Relaxed structures from a DFT study of B on Ga's site next to O on As's site in GaAs (F-43m)

They can include metastable forms and reference structures, such as a clean host or a free molecule. Learned potentials proposed many of the starting structures, and made any amorphous part.

A periodic cell (As127BGa127O, charge +1), relaxed in HSE06:
256
Lattice="-11.367 11.367 11.367 11.367 -11.367 11.367 11.367 11.367 -11.367" pbc="T T T"
As 9.943 12.783 -9.945
As 12.802 7.108 -7.109
As 9.951 9.948 -7.102
As 7.11 12.79 -7.106
Ga 5.724 5.686 -5.666
Ga 8.538 8.5 -5.71
Ga 11.368 11.362 -5.666
Ga 8.525 14.176 -5.642
As 10.016 7.148 -4.288
As 7.13 9.955 -4.287
As 4.257 12.793 -4.259
As 9.931 12.728 -4.208
As 7.105 15.62 -4.248
As 7.154 4.422 -4.103
Ga 5.368 8.825 -3.112
Ga 5.724 2.859 -2.839
Ga 14.237 5.678 -2.847
Ga 11.43 8.555 -2.85
Ga 5.692 14.195 -2.826
Ga 8.739 5.844 -2.682
Ga 8.524 11.29 -2.744
As 4.212 4.241 -1.451
As 12.802 1.416 -1.417
As 10.016 4.237 -1.377
As 15.648 4.258 -1.422
As 12.82 7.093 -1.432
As 4.234 9.996 -1.355
As 7.099 12.764 -1.395
As 4.261 15.624 -1.424
O 8.283 7.199 -1.327
As 9.899 9.753 -1.335
B 8.983 7.983 -0.542
Ga 2.793 2.809 0.021
Ga 8.538 2.815 -0.025
Ga 14.227 2.839 -0.005
Ga 19.885 2.831 0.001
Ga 11.429 5.675 0.03
Ga 2.79 8.511 -0.014
Ga 11.323 11.292 0.029
Ga 2.849 14.204 0.005
Ga 8.537 14.193 0.004
Ga 0.005 17.048 -0.002
Ga 5.687 17.042 -0.003
Ga 2.841 19.886 -0.002
Ga 5.772 11.326 0.108
Ga 5.368 5.413 0.3
As 9.899 7.19 1.227
As 7.256 9.762 1.237
As 4.253 1.414 1.422
As 9.951 1.423 1.423
As 15.638 1.416 1.421
As 7.13 4.238 1.43
As 1.401 4.263 1.432
As 12.827 4.255 1.438
As -1.436 7.103 1.435
As 1.414 9.952 1.427
As -1.424 12.797 1.428
As 4.267 12.776 1.419
As 9.928 12.754 1.43
As 1.422 15.627 1.424
As 7.104 15.616 1.415
As -1.418 18.47 1.419
As 1.42 21.308 1.42
As 4.234 7.17 1.471
Ga 8.524 -0.001 2.834
Ga 14.198 0.009 2.832
Ga 19.891 -0.008 2.841
Ga 17.047 2.846 2.842
Ga 11.368 2.859 2.837
Ga 8.524 5.781 2.765
Ga -0.011 8.529 2.845
Ga 5.772 8.633 2.801
Ga 11.323 8.554 2.767
Ga 8.443 11.284 2.759
Ga 2.847 11.373 2.848
Ga -0.001 14.21 2.849
Ga 5.682 14.198 2.844
Ga -2.835 17.047 2.835
Ga 2.85 17.047 2.837
Ga 0.002 19.887 2.842
Ga 2.831 -0.009 2.85
Ga -0.014 2.832 2.857
Ga 5.664 2.818 2.867
Ga -2.848 5.671 2.862
Ga 2.809 5.68 2.871
Ga 14.222 5.697 2.853
Ga -2.842 11.402 2.877
As 9.931 4.317 4.202
As 7.099 7.13 4.239
As 12.75 7.123 4.214
As 9.928 9.955 4.229
As 7.105 12.76 4.234
As 4.271 -1.421 4.258
As 9.943 -1.419 4.258
As 15.62 -1.42 4.256
As 1.415 1.417 4.271
As 7.11 1.419 4.265
As 12.782 1.429 4.259
As -1.431 4.241 4.288
As 4.257 4.266 4.268
As 15.635 4.266 4.27
As -4.263 7.103 4.272
As 1.402 7.11 4.28
As 4.267 9.945 4.251
As -1.424 9.953 4.271
As -4.251 12.844 4.319
As 1.419 12.79 4.264
As -1.421 15.64 4.274
As 4.267 15.628 4.259
Ga 2.86 -2.847 5.681
Ga 8.518 -2.841 5.673
Ga 14.16 -2.821 5.651
Ga 5.68 0.001 5.688
Ga 11.353 0.015 5.673
Ga 17.031 0.025 5.66
Ga 2.836 2.838 5.691
Ga 14.203 2.85 5.68
Ga 8.525 2.883 5.651
Ga -5.679 5.679 5.695
Ga -0.01 5.67 5.699
Ga 5.693 5.699 5.669
Ga 11.361 5.7 5.66
Ga -2.841 8.524 5.688
Ga 2.849 8.53 5.679
Ga 8.537 8.529 5.667
Ga 14.188 8.529 5.658
Ga -5.676 11.381 5.692
Ga -0.001 11.374 5.685
Ga 5.682 11.369 5.673
Ga 11.359 11.357 5.663
Ga 2.852 14.204 5.679
Ga 8.517 14.186 5.661
Ga 0.029 17.041 5.671
Ga -2.84 14.293 5.768
As 4.281 -4.263 7.1
As 9.933 -4.265 7.096
As 15.579 -4.292 7.082
As 1.46 -1.404 7.097
As 7.108 -1.417 7.101
As 12.768 -1.41 7.105
As 4.268 1.429 7.108
As 9.936 1.447 7.083
As 1.411 4.247 7.115
As 7.105 4.277 7.095
As 12.778 4.273 7.089
As -1.423 7.102 7.111
As 4.261 7.101 7.099
As 9.949 7.111 7.097
As 15.615 7.106 7.089
As -4.263 9.947 7.106
As 1.422 9.949 7.102
As 7.104 9.94 7.091
As -7.088 12.813 7.115
As -1.421 12.799 7.114
As 4.267 12.784 7.103
As 9.94 12.776 7.091
As 1.439 15.628 7.103
As 7.109 15.618 7.093
Ga 8.515 -5.687 8.522
Ga 14.136 -5.669 8.54
Ga 5.691 -2.837 8.526
Ga 11.332 -2.828 8.514
Ga 2.855 0.012 8.539
Ga 8.519 0.02 8.513
Ga 14.175 0.029 8.522
Ga -0.006 2.818 8.542
Ga 5.688 2.853 8.521
Ga 11.357 2.857 8.512
Ga -2.838 5.677 8.534
Ga 2.841 5.676 8.523
Ga 8.529 5.692 8.519
Ga 14.208 5.681 8.517
Ga -5.692 8.521 8.515
Ga 0.005 8.523 8.523
Ga 5.687 8.522 8.517
Ga 11.373 8.526 8.52
Ga -8.518 11.371 8.52
Ga -2.835 11.36 8.522
Ga 2.85 11.362 8.522
Ga 8.522 11.357 8.516
Ga 0.029 14.196 8.516
Ga 5.691 14.202 8.52
As 9.933 -7.112 9.943
As 9.931 -1.407 9.945
As 7.104 1.43 9.945
As 4.248 4.247 9.948
As 9.944 4.269 9.944
As -4.269 7.102 9.939
As 1.423 7.1 9.943
As 7.098 7.098 9.944
As 12.79 7.102 9.942
As -7.108 9.943 9.942
As -1.418 9.944 9.945
As 4.266 9.94 9.943
As 9.942 9.937 9.941
As -4.264 12.777 9.945
As 7.107 12.778 9.942
As 7.107 -4.257 9.952
As 12.733 -4.259 9.95
As 4.277 -1.415 9.95
As 1.383 1.372 9.965
As 12.769 1.438 9.952
As -1.418 4.255 9.952
Ga 5.691 -5.683 11.372
Ga 11.332 -5.695 11.38
Ga 2.86 -2.848 11.361
Ga 8.518 -2.829 11.38
Ga 5.691 0.008 11.375
Ga 11.356 0.003 11.371
Ga 2.821 2.816 11.37
Ga 8.526 2.847 11.365
Ga 0.006 5.678 11.368
Ga 5.675 5.673 11.363
Ga -2.845 8.521 11.357
Ga 2.841 8.523 11.361
Ga 8.522 8.516 11.363
Ga -5.691 11.357 11.367
Ga 0.002 11.367 11.362
Ga 5.686 11.361 11.363
Ga 11.355 11.353 11.37
As 7.108 -7.108 12.792
As 4.277 -4.258 12.793
As 1.451 -1.421 12.788
As 7.111 -1.397 12.812
As 4.271 1.429 12.797
As 1.422 4.253 12.795
As 7.104 4.264 12.789
As -7.101 7.101 12.782
As -1.425 7.099 12.779
As 4.259 7.1 12.785
As -4.262 9.944 12.782
As 1.42 9.945 12.783
As 7.105 9.941 12.786
Ga 5.691 -2.834 14.217
Ga 2.855 0.008 14.217
Ga -0.008 2.821 14.199
Ga 5.691 2.85 14.223
Ga -2.845 5.675 14.199
Ga 2.849 5.678 14.213
Ga -5.681 8.521 14.203
Ga -0.012 8.528 14.195
Ga 5.676 8.525 14.198
As 4.271 -1.412 15.637
As 1.424 1.422 15.631
As -1.427 4.249 15.618
As -4.26 7.1 15.62
As 1.402 7.094 15.616
As 7.103 7.104 15.619
As 4.278 4.274 15.655
Ga -5.676 5.678 17.044
Ga -0.019 5.677 17.042
Ga 2.846 2.843 17.052
As 1.422 -1.414 18.462
As 1.406 4.256 18.465
Ga -0.019 2.834 19.885
As 1.402 1.408 21.303

A periodic cell (As127BGa127O, charge -1), relaxed in r2SCAN:
256
Lattice="-11.3358 11.3358 11.3358 11.3358 -11.3358 11.3358 11.3358 11.3358 -11.3358" pbc="T T T"
As 12.751 7.089 -7.086
As 9.917 9.919 -7.09
Ga 5.683 5.67 -5.661
Ga 11.341 5.674 -5.664
Ga 16.997 5.66 -5.657
Ga 8.504 8.504 -5.667
Ga 5.668 11.337 -5.668
Ga 11.333 11.336 -5.669
Ga 8.499 14.166 -5.668
Ga 5.66 17.005 -5.661
As 7.082 15.583 -4.253
As 12.754 4.262 -4.239
As 9.922 7.09 -4.245
As 15.579 7.09 -4.243
As 7.084 9.915 -4.248
As 9.916 12.749 -4.248
As 4.253 18.416 -4.246
Ga 5.686 2.833 -2.822
Ga 11.34 2.84 -2.825
Ga 17.003 2.836 -2.824
Ga 8.507 5.672 -2.828
Ga 14.166 5.686 -2.811
Ga 5.665 8.494 -2.834
Ga 11.332 8.513 -2.817
Ga 8.503 11.332 -2.822
Ga 5.648 14.172 -2.846
Ga 2.829 17.015 -2.827
As 7.095 1.411 -1.408
As 12.754 1.419 -1.411
As 4.243 4.235 -1.424
As 9.923 4.259 -1.407
As 15.578 4.256 -1.407
As 7.083 7.083 -1.415
As 12.75 7.113 -1.384
As 4.243 9.911 -1.423
As 9.922 9.924 -1.392
As 7.052 12.746 -1.437
As 4.242 15.586 -1.419
Ga 11.339 0.002 0.006
Ga 2.81 2.804 -0.025
Ga 8.505 2.839 0.008
Ga 14.163 2.842 0.013
Ga 19.833 2.829 -0.02
Ga 5.662 5.661 -0.005
Ga 11.329 5.688 0.024
Ga 2.83 8.478 -0.018
Ga 8.496 8.501 0.021
Ga 0.005 11.331 -0.007
Ga 5.661 11.324 0.008
Ga 2.833 14.168 0.001
Ga 8.455 14.166 -0.029
Ga 5.657 17.002 0.001
Ga 2.829 19.83 -0.012
As 7.082 -1.415 1.42
As 12.755 -1.419 1.421
As 4.245 1.417 1.411
As 9.919 1.417 1.423
As 15.588 1.417 1.415
As 21.252 1.412 1.403
As 1.413 4.238 1.406
As 18.42 4.249 1.414
As 7.084 4.254 1.418
As 12.749 4.262 1.429
As 4.242 7.074 1.411
As 9.927 7.11 1.441
As 1.419 9.906 1.406
As 7.076 9.919 1.426
As 9.818 12.718 1.383
As -1.408 12.755 1.41
As 4.246 12.75 1.418
As 1.415 15.597 1.406
As 7.066 15.586 1.417
As 4.242 18.422 1.418
Ga 5.648 -2.822 2.832
Ga 2.823 0.001 2.824
Ga 8.499 -0.001 2.837
Ga 14.17 0.004 2.835
Ga 19.836 0.001 2.823
Ga -0.009 2.826 2.822
Ga 5.662 2.833 2.829
Ga 11.327 2.845 2.841
Ga 16.998 2.838 2.835
Ga 2.827 5.654 2.826
Ga 8.497 5.687 2.839
Ga 0.004 8.493 2.827
Ga 5.667 8.491 2.831
Ga -2.819 11.338 2.833
Ga 2.838 11.324 2.833
Ga 0.009 14.176 2.827
Ga 5.671 14.154 2.849
Ga -2.816 17.015 2.824
Ga 2.833 17.002 2.836
Ga 0.004 19.844 2.823
Ga 14.146 5.692 2.863
Ga 11.256 8.578 2.937
Ga 8.529 11.245 2.924
As 15.589 -1.419 4.248
As 1.411 1.418 4.248
As 12.747 1.42 4.249
As 18.419 1.416 4.248
As -1.416 4.245 4.25
As 1.418 7.078 4.248
As -1.409 9.915 4.249
As 1.42 12.755 4.248
As -1.408 15.593 4.248
As 12.746 -4.253 4.252
As 7.052 -4.231 4.258
As 4.238 -1.407 4.252
As 9.916 -1.42 4.254
As 7.083 1.42 4.252
As 4.252 4.252 4.251
As 9.916 4.264 4.255
As 15.581 4.256 4.25
As -4.241 7.075 4.256
As 7.093 7.104 4.259
As 12.749 7.123 4.268
As 4.252 9.914 4.253
As -4.237 12.749 4.254
As 7.088 12.749 4.255
As 4.246 15.585 4.253
As 10.058 10.095 4.408
Ga 8.568 8.585 5.592
Ga 2.829 -2.831 5.67
Ga 8.503 -2.846 5.671
Ga 14.17 -2.836 5.663
Ga 5.668 -0.001 5.667
Ga 11.333 0 5.667
Ga 2.834 2.832 5.663
Ga 8.5 2.844 5.666
Ga 14.159 2.844 5.667
Ga 0.003 5.661 5.665
Ga 5.677 5.68 5.661
Ga 11.329 5.703 5.671
Ga -2.822 8.495 5.67
Ga 2.838 8.497 5.666
Ga -5.628 11.317 5.686
Ga 0.007 11.337 5.666
Ga 5.684 11.33 5.673
Ga -2.819 14.171 5.665
Ga 2.838 14.17 5.679
Ga 14.098 8.544 5.785
Ga 8.529 14.079 5.758
As 10.057 12.595 6.909
As 9.922 -4.277 7.079
As 15.579 -4.265 7.078
As 1.413 -1.414 7.09
As 7.084 -1.42 7.088
As 12.749 -1.423 7.081
As 4.253 1.419 7.086
As 9.917 1.421 7.084
As 15.574 1.415 7.074
As 1.419 4.247 7.086
As 7.089 4.263 7.087
As 12.748 4.264 7.08
As -1.41 7.077 7.086
As 4.255 7.085 7.088
As 9.923 7.132 7.072
As -4.226 9.9 7.104
As 1.421 9.919 7.084
As 7.108 9.924 7.079
As -7.049 12.682 7.143
As -1.409 12.755 7.088
As 4.252 12.75 7.089
As -4.242 15.582 7.085
As 7.076 15.578 7.085
Ga 11.414 8.603 8.4
Ga 8.568 11.411 8.419
Ga 8.496 -5.69 8.502
Ga 14.161 -5.721 8.461
Ga 11.332 -2.851 8.49
Ga 5.665 -2.835 8.509
Ga 2.834 0.004 8.504
Ga 8.504 -0.002 8.5
Ga 14.165 -0.003 8.498
Ga -0.005 2.836 8.502
Ga 5.671 2.843 8.499
Ga 11.34 2.844 8.495
Ga -2.838 5.667 8.5
Ga 2.838 5.667 8.501
Ga 8.523 5.703 8.478
Ga -5.674 8.49 8.513
Ga 0.001 8.506 8.498
Ga 5.688 8.52 8.483
Ga -2.822 11.334 8.508
Ga 2.838 11.337 8.506
As 9.927 -7.109 9.893
As 7.083 -4.253 9.92
As 12.75 -4.284 9.891
As 4.244 -1.411 9.932
As 9.922 -1.423 9.913
As 1.411 1.416 9.921
As 7.089 1.424 9.919
As 12.751 1.418 9.914
As -1.428 4.248 9.918
As 4.249 4.248 9.93
As 9.923 4.266 9.905
As -4.249 7.079 9.924
As 1.418 7.09 9.914
As 7.089 7.093 9.91
As 12.738 7.118 9.886
As -7.083 9.913 9.923
As -1.41 9.918 9.926
As 4.255 9.915 9.918
As 9.923 9.931 9.871
As 7.093 12.744 9.899
Ga 5.662 -5.664 11.342
Ga 11.329 -5.693 11.316
Ga 8.507 -2.841 11.331
Ga 5.683 -0.008 11.333
Ga 2.824 2.824 11.34
Ga 8.52 2.844 11.324
Ga -0.01 5.683 11.32
Ga 5.679 5.676 11.327
Ga 11.347 5.691 11.312
Ga -2.838 8.503 11.337
Ga 2.838 8.502 11.336
Ga 8.523 8.525 11.301
Ga -5.676 11.329 11.334
Ga 5.677 11.342 11.323
Ga 11.329 11.332 11.3
Ga 2.825 -2.794 11.388
Ga 0.009 0.016 11.369
As 9.923 -4.261 12.744
As 1.399 4.26 12.743
As 7.105 4.261 12.742
As 9.923 7.098 12.737
As -9.923 9.923 12.739
As 7.089 9.916 12.74
As 4.243 -4.244 12.769
As 1.41 -1.37 12.846
As 7.094 -1.418 12.757
As 4.266 1.425 12.768
As -1.428 7.086 12.755
As 4.249 7.073 12.755
Ga -0.271 2.996 14.008
Ga 8.505 -5.676 14.164
Ga 5.686 -2.846 14.17
Ga 2.964 -0.039 14.24
Ga 5.706 2.843 14.16
Ga -2.881 5.696 14.173
Ga 2.824 5.663 14.179
Ga -0.005 8.501 14.168
Ga 5.671 8.504 14.16
O 0.726 1.833 15.173
B 1.881 1.489 15.515
As 4.266 4.236 15.578
As -1.518 4.285 15.621
As 7.089 7.084 15.579
As 4.287 -1.475 15.657
Ga 2.965 2.764 17.043
Ga 0.009 5.634 16.987
As 1.284 -1.232 18.235
As 1.41 4.157 18.373
Ga 2.762 -0.118 19.796
Ga -0.08 2.73 19.761
As 1.413 1.399 21.216

A periodic cell (As127BGa127O, charge -1), relaxed in HSE06:
256
Lattice="-11.367 11.367 11.367 11.367 -11.367 11.367 11.367 11.367 -11.367" pbc="T T T"
Ga 11.374 8.545 -8.532
As 7.133 7.118 -7.113
As 12.79 7.124 -7.104
As 9.953 9.962 -7.104
As 7.103 12.792 -7.101
Ga 5.732 5.703 -5.677
Ga 11.378 5.699 -5.679
Ga 17.01 5.706 -5.676
Ga 8.538 8.539 -5.681
Ga 5.683 11.365 -5.684
As 7.138 4.265 -4.26
As 9.954 7.115 -4.259
As 7.103 9.946 -4.26
As 12.79 4.276 -4.249
As 18.401 4.29 -4.235
Ga 5.732 2.848 -2.822
Ga 11.378 2.847 -2.827
Ga 17.01 2.85 -2.82
Ga 8.541 5.69 -2.836
Ga 14.191 5.713 -2.813
Ga 5.675 8.514 -2.85
Ga 11.358 8.536 -2.82
Ga 8.522 11.365 -2.824
Ga 5.679 14.22 -2.843
As 4.245 15.665 -1.454
As 7.133 1.412 -1.407
As 12.79 1.421 -1.402
As 4.263 4.246 -1.438
As 9.954 4.266 -1.41
As 15.607 4.28 -1.397
As 7.095 7.097 -1.429
As 12.784 7.139 -1.386
As 4.243 9.936 -1.443
As 9.94 9.951 -1.399
As 7.092 12.791 -1.413
Ga 11.374 -0.006 0.019
Ga 17.041 0 0.002
Ga 2.836 2.827 -0.019
Ga 8.538 2.844 0.014
Ga 14.195 2.856 0.026
Ga 5.675 5.675 -0.011
Ga 11.358 5.706 0.01
Ga 2.834 8.483 -0.043
Ga 8.51 8.52 -0.006
Ga 5.652 11.364 -0.017
Ga 2.836 14.23 -0.024
Ga 8.528 14.185 0.036
Ga 5.674 17.05 -0.005
Ga 11.404 11.279 0.092
As 1.422 -1.406 1.405
As 12.788 -1.436 1.436
As 4.263 1.42 1.412
As 9.953 1.421 1.436
As 15.625 1.425 1.43
As 21.304 1.422 1.412
As 1.416 4.246 1.409
As 7.102 4.266 1.42
As 12.782 4.287 1.441
As -1.406 7.088 1.409
As 4.243 7.083 1.411
As 9.94 7.126 1.426
As 1.426 9.919 1.394
As 7.043 9.92 1.394
As 9.928 12.736 1.443
As -1.398 12.789 1.408
As 4.241 12.795 1.407
As 7.082 15.62 1.42
As 1.417 15.664 1.387
Ga 5.674 -2.839 2.842
Ga 2.838 0.008 2.839
Ga 8.518 -0.003 2.843
Ga 14.205 -0.002 2.849
Ga 19.885 0.001 2.839
Ga -0.013 2.842 2.84
Ga 5.683 2.842 2.839
Ga 17.052 2.852 2.843
Ga 2.832 5.663 2.838
Ga 8.522 5.702 2.84
Ga 0.012 8.509 2.834
Ga 5.652 8.508 2.838
Ga 11.404 8.617 2.754
Ga 8.463 11.327 2.801
Ga -2.808 11.373 2.847
Ga 2.834 11.353 2.827
Ga 0.016 14.222 2.823
Ga 5.663 14.202 2.847
Ga -2.808 17.066 2.834
Ga 2.834 17.066 2.833
Ga 11.365 2.857 2.855
Ga 14.21 5.726 2.854
As 12.778 7.171 4.233
As 9.928 9.969 4.211
As 4.258 -1.411 4.266
As 9.937 -1.43 4.263
As 15.63 -1.429 4.261
As 1.416 1.428 4.266
As 7.103 1.424 4.267
As 12.783 1.424 4.27
As -1.431 4.269 4.265
As 4.261 4.257 4.268
As 9.94 4.282 4.27
As 15.631 4.281 4.259
As 1.421 7.086 4.269
As 7.092 7.112 4.266
As -1.398 9.934 4.264
As 4.241 9.932 4.269
As -4.209 12.8 4.275
As 1.421 12.782 4.257
As 7.082 12.785 4.259
As -1.394 15.642 4.258
As 4.243 15.638 4.26
Ga 8.524 -2.861 5.686
Ga 14.203 -2.86 5.668
Ga 2.828 -2.816 5.698
Ga -0.002 0.014 5.699
Ga 5.685 0.001 5.694
Ga 11.354 -0.002 5.683
Ga 2.845 2.836 5.697
Ga -2.848 2.851 5.695
Ga 8.519 2.854 5.692
Ga 14.212 2.856 5.677
Ga 0.009 5.661 5.7
Ga 5.679 5.683 5.695
Ga 11.379 5.731 5.657
Ga -2.814 8.505 5.684
Ga 2.836 8.501 5.705
Ga 8.528 8.561 5.66
Ga -5.596 11.338 5.699
Ga 0.016 11.349 5.697
Ga 5.663 11.372 5.677
Ga -2.798 14.215 5.689
Ga 2.831 14.213 5.688
Ga 8.443 14.249 5.724
As 9.957 -4.301 7.088
As 15.63 -4.28 7.088
As 4.24 -4.238 7.121
As 1.415 -1.401 7.129
As 7.105 -1.43 7.111
As 12.783 -1.432 7.088
As -1.427 1.429 7.123
As 4.264 1.417 7.122
As 9.936 1.423 7.111
As 15.628 1.426 7.099
As 1.422 4.239 7.132
As -4.275 4.286 7.105
As 7.092 4.263 7.127
As 12.789 4.291 7.081
As -1.408 7.08 7.12
As 4.245 7.072 7.14
As 9.947 7.141 7.08
As -4.208 9.921 7.123
As 1.417 9.913 7.138
As 7.082 9.945 7.095
As -7.001 12.745 7.144
As -1.394 12.784 7.116
As 4.243 12.785 7.112
As 9.895 12.802 7.06
Ga 14.204 -5.783 8.426
Ga 11.38 8.668 8.385
Ga 8.512 -5.686 8.523
Ga 11.369 -2.868 8.503
Ga 5.669 -2.826 8.549
Ga 8.512 -0.002 8.54
Ga 14.199 -0.003 8.505
Ga 11.376 2.858 8.502
Ga -2.833 5.669 8.549
Ga 8.534 5.708 8.511
Ga 14.205 5.747 8.476
Ga -5.688 8.527 8.512
Ga 5.674 8.521 8.524
Ga -2.808 11.359 8.54
Ga 2.834 11.358 8.54
Ga 8.506 11.376 8.498
Ga 2.843 0.012 8.567
Ga 0.012 2.815 8.573
Ga 5.668 2.836 8.565
Ga 2.838 5.635 8.588
Ga 0.01 8.47 8.577
As 9.957 -7.12 9.908
As 7.103 -4.259 9.949
As 12.797 -4.327 9.881
As 9.961 -1.433 9.93
As 12.788 1.428 9.927
As 9.959 4.279 9.922
As -4.27 7.103 9.944
As 7.097 7.102 9.944
As 12.77 7.191 9.86
As -7.122 9.96 9.908
As 9.941 9.968 9.914
As 7.088 12.791 9.939
As 4.246 -1.425 9.986
As 1.411 1.392 10.013
As 7.085 1.409 9.984
As -1.42 4.238 9.983
As 4.226 4.192 10.042
As 1.403 7.019 10.033
As -1.405 9.928 9.969
As 4.252 9.932 9.959
Ga 8.524 -8.522 11.347
Ga 11.369 -5.705 11.34
Ga 8.552 2.843 11.346
Ga 11.377 5.736 11.311
Ga -8.53 8.54 11.338
Ga 8.528 8.535 11.346
Ga -5.692 11.362 11.349
Ga 5.669 -5.659 11.382
Ga 8.548 -2.854 11.355
Ga 5.67 -0.03 11.429
Ga 11.379 -0.007 11.35
Ga 5.679 5.67 11.368
Ga -2.838 8.504 11.377
Ga 2.837 8.497 11.382
Ga 2.75 -2.747 11.462
Ga 2.792 2.768 11.535
Ga 0.013 5.543 11.51
As 7.105 -7.097 12.779
As 4.246 -4.223 12.784
As 7.157 -1.424 12.784
As 7.159 4.282 12.763
As -7.115 7.117 12.773
As -1.426 7.072 12.81
As 4.245 7.066 12.802
As 9.962 7.128 12.769
As -4.268 9.941 12.782
As 7.099 9.94 12.783
As 1.56 -1.237 12.972
As 4.273 1.334 12.957
As 1.32 4.032 13.044
Ga 8.512 -5.668 14.206
Ga 5.67 -2.78 14.178
Ga 5.771 2.858 14.179
Ga 2.806 5.616 14.205
Ga -2.861 5.657 14.217
Ga -0.005 8.504 14.22
Ga 5.675 8.508 14.204
Ga -0.091 2.391 14.641
B 3.458 0.539 14.748
As 4.273 -1.251 15.542
O 2.804 1.338 15.546
As 7.085 -4.224 15.617
As -1.471 4.218 15.644
As 4.366 4.303 15.586
As -4.279 7.098 15.633
As 1.416 7.073 15.63
Ga -0.091 0.433 16.599
Ga 3.114 2.703 16.912
Ga 5.668 -5.643 17.045
Ga 2.792 -2.673 16.976
Ga -0.005 5.615 17.023
As 1.32 -1.165 18.24
As 1.472 4.096 18.304
As 4.226 -4.166 18.4
Ga 2.806 -0.003 19.824
Ga -0.005 2.815 19.823
As 1.416 1.421 21.281
Ga -0.005 0.012 22.712
